Relaxed structures: Fm-3m Pt(100) on P4/mmm BaNb4O6(001)

9 cells of Pt(100) on 4 of BaNb4O6(001), with [01-1] along [100]; the film is strained by +0.2% and +0.2% in the plane and −0.2% along its normal. The learned potential PET-MAD placed the film on the substrate, for up to three pairs of terminations. DFT then relaxed up to 6 Å on each side of the interface, with the rest of the substrate held and the rest of the film rigid, and the same atoms of each slab alone.

The interface (Ba8Nb32O48Pt54), relaxed in r2SCAN+rVV10:
142
Lattice="8.3617 0 0 0 8.3617 0 0 0 40.32" pbc="T T F"
O 2.086 2.09 6.792
O 6.266 2.09 6.792
O 2.086 6.27 6.792
O 6.266 6.27 6.792
Ba 0.002 0.001 6.899
Ba 4.183 0.001 6.899
Ba 0.002 4.182 6.899
Ba 4.183 4.182 6.899
O 2.088 -0.001 8.738
O 6.269 -0.001 8.738
O 0 2.092 8.738
O 4.18 2.092 8.738
O 2.088 4.18 8.738
O 6.269 4.18 8.738
O 0 6.273 8.738
O 4.18 6.273 8.738
Nb 2.091 2.091 8.832
Nb 6.272 2.091 8.832
Nb 2.091 6.272 8.832
Nb 6.272 6.272 8.832
O -0.001 4.178 10.845
O 4.18 4.178 10.845
O -0.001 8.359 10.845
O 4.18 8.359 10.845
Nb 2.092 0.003 10.871
Nb 6.273 0.003 10.871
Nb 4.179 2.088 10.87
Nb 8.36 2.088 10.87
Nb 2.092 4.183 10.871
Nb 6.273 4.183 10.871
Nb 4.179 6.269 10.87
Nb 8.36 6.269 10.87
Nb 2.09 2.09 12.885
Nb 6.271 2.09 12.885
Nb 2.09 6.271 12.885
Nb 6.271 6.271 12.885
O 2.09 0 12.977
O 6.271 0 12.977
O 0 2.09 12.977
O 4.181 2.09 12.977
O 2.09 4.181 12.977
O 6.271 4.181 12.977
O 0 6.271 12.977
O 4.181 6.271 12.977
Ba 0 0 14.963
Ba 4.181 0 14.963
O 2.09 2.09 14.963
O 6.271 2.09 14.963
Ba 0 4.181 14.963
Ba 4.181 4.181 14.963
O 2.09 6.271 14.963
O 6.271 6.271 14.963
O 0.008 2.09 16.922
O 4.173 2.09 16.922
O 6.271 4.188 16.922
O 6.271 8.354 16.922
O 2.09 4.183 16.952
O 0.003 6.271 16.952
O 4.178 6.271 16.952
O 2.09 8.359 16.952
Nb 2.091 2.09 17.067
Nb 6.272 2.09 17.051
Nb 2.09 6.271 17.066
Nb 6.271 6.271 17.067
Nb 6.271 0.026 19.056
Nb 4.207 2.09 19.055
Nb 8.334 2.09 19.056
O 0.001 4.182 19.083
Nb 2.091 4.208 19.101
O 4.18 4.182 19.082
Nb 6.272 4.153 19.056
Nb 0.028 6.271 19.102
Nb 4.15 6.271 19.1
Nb 2.091 8.332 19.101
O 0.001 8.36 19.082
O 4.18 8.36 19.081
O 2.092 0.072 21.092
O 0.009 2.089 21.064
O 4.174 2.089 21.063
O 2.092 4.102 21.091
O 6.27 4.189 21.064
O 4.252 6.272 21.092
O 8.284 6.272 21.091
O 6.27 8.353 21.063
Nb 6.274 2.094 21.286
Nb 2.093 2.092 21.61
Nb 6.273 6.276 21.61
Nb 2.1 6.279 21.777
Pt 0.749 2.099 23.811
Pt 3.45 2.099 23.809
Pt 6.282 2.099 23.8
Pt 0.748 4.926 23.782
Pt 3.455 4.925 23.782
Pt 6.283 4.928 23.811
Pt 0.747 7.633 23.783
Pt 3.455 7.633 23.782
Pt 6.283 7.628 23.809
Pt 2.101 0.692 25.814
Pt 4.888 0.704 25.769
Pt 7.675 0.704 25.77
Pt 2.101 3.505 25.814
Pt 4.888 3.492 25.77
Pt 7.676 3.492 25.771
Pt 2.101 6.279 25.84
Pt 4.876 6.279 25.813
Pt 7.688 6.279 25.814
Pt 0.705 2.098 27.753
Pt 3.498 2.098 27.753
Pt 6.282 2.098 27.762
Pt 0.703 4.88 27.759
Pt 3.5 4.88 27.758
Pt 6.282 4.882 27.753
Pt 0.703 7.677 27.758
Pt 3.5 7.677 27.758
Pt 6.282 7.676 27.753
Pt 2.101 0.704 29.682
Pt 4.889 0.704 29.682
Pt 7.676 0.704 29.682
Pt 2.101 3.491 29.682
Pt 4.889 3.491 29.682
Pt 7.676 3.491 29.682
Pt 2.101 6.279 29.682
Pt 4.889 6.279 29.682
Pt 7.676 6.279 29.682
Pt 0.709 2.097 31.638
Pt 3.496 2.097 31.638
Pt 6.283 2.097 31.638
Pt 0.709 4.885 31.638
Pt 3.496 4.885 31.638
Pt 6.283 4.885 31.638
Pt 0.709 7.672 31.638
Pt 3.496 7.672 31.638
Pt 6.283 7.672 31.638
Pt 2.103 0.706 33.546
Pt 4.89 0.706 33.546
Pt 7.678 0.706 33.546
Pt 2.103 3.493 33.546
Pt 4.89 3.493 33.546
Pt 7.678 3.493 33.546
Pt 2.103 6.28 33.546
Pt 4.89 6.28 33.546
Pt 7.678 6.28 33.546

The strained slab of Fm-3m Pt(100) alone (Pt54), relaxed in r2SCAN+rVV10:
54
Lattice="8.3617 0 0 0 8.3617 0 0 0 23.04" pbc="T T F"
Pt 0.71 2.096 6.692
Pt 3.498 2.096 6.692
Pt 6.285 2.096 6.692
Pt 0.711 4.884 6.692
Pt 3.498 4.883 6.692
Pt 6.285 4.883 6.692
Pt 0.711 7.671 6.692
Pt 3.498 7.67 6.692
Pt 6.285 7.67 6.692
Pt 2.104 0.703 8.613
Pt 4.892 0.702 8.614
Pt 7.679 0.702 8.614
Pt 2.105 3.49 8.613
Pt 4.892 3.49 8.613
Pt 7.679 3.49 8.614
Pt 2.105 6.277 8.614
Pt 4.892 6.277 8.614
Pt 7.679 6.277 8.614
Pt 0.71 2.095 10.557
Pt 3.498 2.095 10.557
Pt 6.285 2.095 10.557
Pt 0.711 4.883 10.557
Pt 3.498 4.883 10.557
Pt 6.285 4.883 10.557
Pt 0.711 7.67 10.557
Pt 3.498 7.67 10.557
Pt 6.285 7.67 10.557
Pt 2.104 0.701 12.495
Pt 4.891 0.701 12.495
Pt 7.678 0.701 12.495
Pt 2.104 3.488 12.495
Pt 4.891 3.488 12.495
Pt 7.678 3.488 12.495
Pt 2.104 6.276 12.495
Pt 4.891 6.276 12.495
Pt 7.678 6.276 12.495
Pt 0.711 2.094 14.451
Pt 3.498 2.094 14.451
Pt 6.286 2.094 14.451
Pt 0.711 4.882 14.451
Pt 3.498 4.882 14.451
Pt 6.286 4.882 14.451
Pt 0.711 7.669 14.451
Pt 3.498 7.669 14.451
Pt 6.286 7.669 14.451
Pt 2.106 0.703 16.359
Pt 4.893 0.703 16.359
Pt 7.68 0.703 16.359
Pt 2.106 3.49 16.359
Pt 4.893 3.49 16.359
Pt 7.68 3.49 16.359
Pt 2.106 6.277 16.359
Pt 4.893 6.277 16.359
Pt 7.68 6.277 16.359

The interface (Ba8Nb32O48Pt54), relaxed in r2SCAN+rVV10:
142
Lattice="8.3617 0 0 0 8.3617 0 0 0 40.32" pbc="T T F"
O 2.089 0.001 6.558
O 6.27 0.001 6.558
O 0 2.088 6.561
O 4.181 2.088 6.561
O 2.089 4.181 6.558
O 6.27 4.181 6.558
O 0 6.269 6.561
O 4.181 6.269 6.561
Nb 2.097 2.096 6.68
Nb 6.277 2.096 6.68
Nb 2.097 6.277 6.68
Nb 6.277 6.277 6.68
Nb 0.002 2.088 8.614
Nb 4.183 2.088 8.614
Nb 2.094 4.172 8.615
Nb 6.275 4.172 8.615
Nb 0.002 6.269 8.614
Nb 4.183 6.269 8.614
Nb 2.094 8.353 8.615
Nb 6.275 8.353 8.615
O 0.003 4.178 8.72
O 4.184 4.178 8.72
O 0.003 8.359 8.72
O 4.184 8.359 8.72
Nb 2.092 2.09 10.701
Nb 6.273 2.09 10.701
Nb 2.092 6.271 10.701
Nb 6.273 6.271 10.701
O 2.091 -0.001 10.773
O 6.272 -0.001 10.773
O 0 2.087 10.772
O 4.181 2.087 10.772
O 2.091 4.18 10.773
O 6.272 4.18 10.773
O 0 6.268 10.772
O 4.181 6.268 10.772
Ba 0 0 12.749
Ba 4.181 0 12.749
O 2.09 2.09 12.749
O 6.271 2.09 12.749
Ba 0 4.181 12.749
Ba 4.181 4.181 12.749
O 2.09 6.271 12.749
O 6.271 6.271 12.749
O 2.09 0 14.735
O 6.271 0 14.735
O 0 2.09 14.735
O 4.181 2.09 14.735
O 2.09 4.181 14.735
O 6.271 4.181 14.735
O 0 6.271 14.735
O 4.181 6.271 14.735
Nb 2.09 2.09 14.827
Nb 6.271 2.09 14.827
Nb 2.09 6.271 14.827
Nb 6.271 6.271 14.827
Nb 2.09 0.001 16.845
Nb 6.271 0 16.845
Nb 0.001 2.09 16.844
Nb 4.18 2.09 16.845
Nb 2.091 4.181 16.844
Nb 6.271 4.182 16.844
Nb 0 6.271 16.844
Nb 4.181 6.271 16.845
O 0 0 16.863
O 4.181 0 16.863
O 0 4.181 16.863
O 4.181 4.181 16.863
O 6.269 -0.001 18.955
Nb 2.089 2.092 18.998
O 4.18 2.088 18.956
Nb 6.273 2.093 18.996
O 8.361 2.093 18.957
O 2.088 4.179 18.958
O 6.274 4.179 18.957
O 0.001 6.269 18.959
Nb 2.089 6.27 19
O 4.18 6.274 18.954
Nb 6.273 6.271 18.994
O 2.093 8.36 18.954
O 2.088 2.07 20.881
O 6.266 2.082 20.881
O 2.1 6.274 20.882
O 6.259 6.265 20.879
Ba 4.179 0.005 21.23
Ba 8.358 0.018 21.278
Ba 4.199 4.195 21.278
Ba 8.36 4.193 21.285
Pt 1.367 0.004 24.14
Pt 6.913 0.004 24.134
Pt 1.361 2.782 24.077
Pt 4.138 2.777 24.136
Pt 6.918 2.783 24.072
Pt 1.361 5.588 24.078
Pt 4.139 5.593 24.138
Pt 6.918 5.587 24.073
Pt 4.139 0.004 24.216
Pt 8.319 4.185 26.019
Pt 2.734 1.411 26.102
Pt 5.546 1.411 26.099
Pt 8.319 1.412 26.057
Pt 2.732 4.185 26.058
Pt 5.548 4.185 26.056
Pt 2.734 6.96 26.103
Pt 5.546 6.96 26.1
Pt 8.319 6.958 26.057
Pt 1.344 0.004 28.027
Pt 4.14 0.005 28.038
Pt 6.935 0.004 28.026
Pt 1.344 2.799 28.021
Pt 4.14 2.8 28.026
Pt 6.934 2.799 28.021
Pt 1.344 5.571 28.021
Pt 4.14 5.571 28.026
Pt 6.934 5.571 28.021
Pt 2.746 1.398 29.952
Pt 5.533 1.398 29.952
Pt 8.32 1.398 29.952
Pt 2.746 4.185 29.952
Pt 5.533 4.185 29.952
Pt 8.32 4.185 29.952
Pt 2.746 6.972 29.952
Pt 5.533 6.972 29.952
Pt 8.32 6.972 29.952
Pt 1.353 0.004 31.908
Pt 4.14 0.004 31.908
Pt 6.928 0.004 31.908
Pt 1.353 2.791 31.908
Pt 4.14 2.791 31.908
Pt 6.928 2.791 31.908
Pt 1.353 5.578 31.908
Pt 4.14 5.578 31.908
Pt 6.928 5.578 31.908
Pt 2.748 1.4 33.816
Pt 5.535 1.4 33.816
Pt 8.322 1.4 33.816
Pt 2.748 4.187 33.816
Pt 5.535 4.187 33.816
Pt 8.322 4.187 33.816
Pt 2.748 6.974 33.816
Pt 5.535 6.974 33.816
Pt 8.322 6.974 33.816
